Relaxed point defects in SbN9 (R-3)

Each is one defect in a periodic cell, named by the atoms that it adds and removes. Nearby atoms may have rearranged, and its site needn't be the most stable one. Unless it was free, the lattice is the bulk crystal's, which may come from another functional.

Sb in place of one N atom (N71Sb9, charge +1, atomic moments summing to 0.7 μB), loosely relaxed in r2SCAN+rVV10:
80
Lattice="-7.127 -4.1148 6.3744 0 8.2295 6.3744 -7.127 4.1148 -6.3744" pbc="T T T"
N -7.185 6.069 -4.701
N -5.653 3.902 -3.963
N -8.033 5.581 -3.975
N -8.323 2.524 -3.828
Sb -7.364 4.006 -2.606
N -5.435 1.062 -1.632
N -10.631 4.149 -1.624
N -5.425 7.078 -1.52
N -4.565 0.777 -0.941
N -11.367 3.642 -0.905
N -11.81 0.571 -0.789
N -1.731 1.773 -0.788
N -8.295 6.814 -0.766
N -9.055 1.693 -0.738
N -4.049 4.03 -0.738
N -5.473 7.814 -0.643
N -6.485 2.484 0.633
N -5.786 10.506 0.695
N -8.984 4.335 0.911
N -13.517 2.424 0.991
N -6.196 5.407 1.038
N -8.279 -0.662 1.162
N -7.102 2.122 1.532
N -5.777 11.304 1.524
N -5.252 -0.894 1.566
N -12.388 5.088 1.598
N -3.676 8.179 1.594
N -8.951 11.209 1.597
N -5.328 5.05 1.695
N -8.989 5.19 1.676
Sb -10.043 -1.227 2.192
N -7.9 -1.245 2.254
N -5.253 0.058 2.335
N -4.405 4.643 2.387
N -4.403 7.614 2.373
N -11.512 7.708 2.398
N -7.783 1.772 2.483
N -11.638 4.687 2.486
N -8.983 6.099 2.489
Sb -3.476 2.1 2.614
Sb -10.904 2.453 2.588
Sb -7.222 8.087 2.767
Sb -6.898 0.244 3.688
N -10.007 0.524 3.656
Sb -3.457 6.092 3.681
Sb -10.699 6.294 3.792
N -5.224 2.11 3.93
N -12.533 2.16 3.928
N -2.591 3.583 3.931
N -2.713 0.566 3.988
N -6.298 6.635 4.041
N -6.352 9.634 4.008
N -9.879 3.581 4.054
N -8.951 8.12 4.1
N -10.607 0.203 4.687
N -5.388 -3.091 4.798
N -9.052 3.03 4.761
N -5.275 3.001 4.766
N -1.855 3.124 4.796
N -7.058 6.071 4.818
N -9.001 9.05 4.898
N -0.763 5.644 5.245
N -8.263 2.559 5.448
N -5.325 3.834 5.551
N -7.743 5.522 5.555
N -2.422 7.497 7.08
N -5.959 1.381 7.164
N -2.874 4.525 7.203
N -10.126 4.661 7.24
N -5.223 6.452 7.212
N -8.684 0.161 7.286
N -8.817 1.07 7.972
N -3.592 4.068 7.969
N -8.931 2.052 8.692
Sb -7.038 4.198 9.01
N -6.272 2.611 10.272
N -8.806 4.231 10.266
N -6.123 5.633 10.333
N -7.108 2.053 10.966
N -8.808 5.081 11.147
